Relaxed crystal structures

Hf3AuC2 (P63/mmc), relaxed in r2SCAN:
{"group": "P6_3/mmc", "cell": {"a": 3.291, "c": 19.315}, "sites": [["Hf", "2a", 0, 0, 0], ["Hf", "4f", "1/3", "2/3", 0.1342], ["Au", "2b", 0, 0, 0.25], ["C", "4f", "1/3", "2/3", 0.5715]]}

Zr3GeC2 (P63/mmc), relaxed in r2SCAN:
{"group": "P6_3/mmc", "cell": {"a": 3.356, "c": 18.98}, "sites": [["Zr", "2a", 0, 0, 0], ["Zr", "4f", "1/3", "2/3", 0.1368], ["Ge", "2b", 0, 0, 0.25], ["C", "4f", "1/3", "2/3", 0.5739]]}

Ta3GaC2 (P63/mmc), relaxed in r2SCANh:
{"group": "P6_3/mmc", "cell": {"a": 3.088, "c": 18.972}, "sites": [["Ta", "2a", 0, 0, 0], ["Ta", "4f", "1/3", "2/3", 0.1352], ["Ga", "2b", 0, 0, 0.25], ["C", "4f", "1/3", "2/3", 0.5687]]}
